Relaxed point defects in YTeI (Pmmn)

Each is one defect in a periodic cell, named by the atoms that it adds and removes. Nearby atoms may have rearranged, and its site needn't be the most stable one. Unless it was free, the lattice is the bulk crystal's, which may come from another functional.

One interstitial H atom (HI16Te16Y16, charge +1), loosely relaxed in r2SCAN+rVV10:
49
Lattice="-8.6504 0 8.6538 -8.6504 0 -8.6538 -8.6504 -12.2011 0" pbc="T T T"
Y -16.193 -10.807 -7.494
Y -11.856 -4.556 -7.446
H -16.225 -7.634 -5.941
I -18.325 -10.626 -5.354
I -14.063 -10.623 -5.352
I -14.059 -4.627 -5.348
I -9.703 -4.579 -5.308
I -16.193 -7.628 -3.258
I -11.935 -7.623 -3.293
I -11.873 -1.533 -3.304
I -7.55 -1.518 -3.288
Y -14.023 -1.538 -1.178
Y -9.721 -1.517 -1.177
Y -5.374 -1.515 -1.179
Y -18.333 -7.627 -1.104
Y -14.053 -7.627 -1.101
Y -9.897 -7.625 -1.147
Te -22.669 -10.669 -0.995
Te -18.351 -10.671 -0.989
Te -14.037 -10.67 -0.987
Te -9.721 -10.668 -0.993
Te -18.352 -4.583 -0.989
Te -14.037 -4.583 -0.985
Te -9.72 -4.584 -0.989
Te -5.372 -4.585 -0.995
Te -7.549 -7.622 1.021
Te -16.197 -1.56 1.026
Te -11.873 -1.522 1.035
Te -7.545 -1.485 1.025
Te -3.222 -1.524 1.033
Te -20.481 -7.624 1.096
Te -16.195 -7.622 1.087
Te -11.908 -7.623 1.103
Y -20.506 -10.692 1.208
Y -16.194 -10.657 1.219
Y -11.883 -10.693 1.211
Y -16.195 -4.589 1.217
Y -11.883 -4.554 1.214
Y -7.543 -4.44 1.166
I -18.355 -10.669 3.347
I -14.033 -10.67 3.349
I -14.037 -4.582 3.35
I -9.677 -4.618 3.307
I -11.802 -7.623 5.355
I -11.871 -1.525 5.35
I -7.547 -1.536 5.366
I -16.199 -7.622 5.596
Y -13.841 -7.628 7.496
Y -9.72 -1.535 7.477

One interstitial H atom (HI16Te16Y16, charge -1), relaxed in r2SCAN+rVV10:
49
Lattice="-8.6504 0 8.6538 -8.6504 0 -8.6538 -8.6504 -12.2011 0" pbc="T T T"
Y -16.209 -10.727 -7.512
Y -11.831 -4.611 -7.498
I -9.604 -4.574 -5.461
I -18.349 -10.719 -5.362
I -14.058 -10.677 -5.366
I -14.053 -4.593 -5.417
I -11.849 -1.459 -3.348
I -7.572 -1.503 -3.27
I -16.123 -7.665 -3.153
I -11.992 -7.664 -3.154
Te -14.056 -4.428 -1.439
Y -18.382 -7.654 -1.171
Y -9.733 -7.654 -1.17
Y -9.759 -1.572 -1.162
Y -14.057 -1.481 -1.232
Y -5.408 -1.485 -1.143
Te -18.387 -10.714 -1.024
Te -9.727 -10.715 -1.027
Te -22.706 -10.643 -1.049
Te -14.058 -10.623 -0.978
Te -18.314 -4.614 -1.033
Te -9.798 -4.614 -1.03
Te -5.405 -4.558 -1.011
Y -14.058 -7.426 -0.809
H -14.057 -5.925 0.878
Te -20.557 -7.653 1.028
Te -7.557 -7.653 1.027
Te -16.186 -1.567 0.979
Te -11.929 -1.57 0.983
Te -7.586 -1.56 1.024
Te -3.229 -1.561 1.023
Y -20.556 -10.729 1.144
Te -16.404 -7.714 1.147
Te -11.713 -7.716 1.148
Y -15.942 -4.716 1.055
Y -12.17 -4.719 1.055
Y -16.229 -10.726 1.169
Y -11.885 -10.728 1.166
Y -7.628 -4.611 1.156
I -9.858 -4.571 3.192
I -18.418 -10.721 3.295
I -14.056 -10.706 3.301
I -14.054 -4.316 3.385
I -7.617 -1.461 5.309
I -16.217 -7.636 5.356
I -11.899 -7.627 5.356
I -11.895 -1.502 5.385
Y -14.057 -7.597 7.495
Y -9.708 -1.573 7.491

One interstitial H atom (HI16Te16Y16, charge -2, atomic moments summing to 0.6 μB), relaxed in r2SCAN+rVV10:
49
Lattice="-8.6504 0 8.6538 -8.6504 0 -8.6538 -8.6504 -12.2011 0" pbc="T T T"
Y -16.211 -10.733 -7.542
Y -11.829 -4.607 -7.525
I -9.609 -4.566 -5.484
I -18.343 -10.723 -5.386
I -14.056 -10.686 -5.394
I -14.056 -4.597 -5.441
I -7.566 -1.503 -3.253
I -11.85 -1.441 -3.332
I -16.124 -7.674 -3.146
I -11.988 -7.667 -3.148
Te -14.054 -4.429 -1.456
Y -14.059 -1.504 -1.2
Te -9.727 -10.713 -1.051
Te -22.706 -10.647 -1.068
Y -18.355 -7.652 -1.127
Y -9.757 -7.652 -1.129
Te -18.322 -4.614 -1.059
Te -9.794 -4.614 -1.054
Y -9.758 -1.574 -1.138
Y -5.408 -1.472 -1.107
Te -18.386 -10.713 -1.049
Te -14.057 -10.623 -1
Te -5.406 -4.558 -1.027
Y -14.057 -7.418 -0.772
H -14.056 -5.928 0.851
Y -15.946 -4.727 1.008
Y -12.169 -4.727 1.012
Te -16.193 -1.57 1.01
Te -11.924 -1.571 1.008
Y -20.553 -10.733 1.113
Y -16.226 -10.711 1.132
Y -11.888 -10.711 1.131
Te -20.559 -7.653 1.05
Te -7.557 -7.655 1.052
Y -7.632 -4.608 1.129
Te -7.588 -1.559 1.054
Te -3.228 -1.558 1.054
Te -16.401 -7.714 1.209
Te -11.713 -7.715 1.209
I -9.851 -4.565 3.17
I -18.423 -10.728 3.271
I -14.058 -10.713 3.277
I -14.06 -4.331 3.355
I -7.618 -1.444 5.321
I -16.227 -7.625 5.382
I -11.883 -7.621 5.385
I -11.898 -1.504 5.404
Y -14.057 -7.604 7.515
Y -9.708 -1.575 7.517
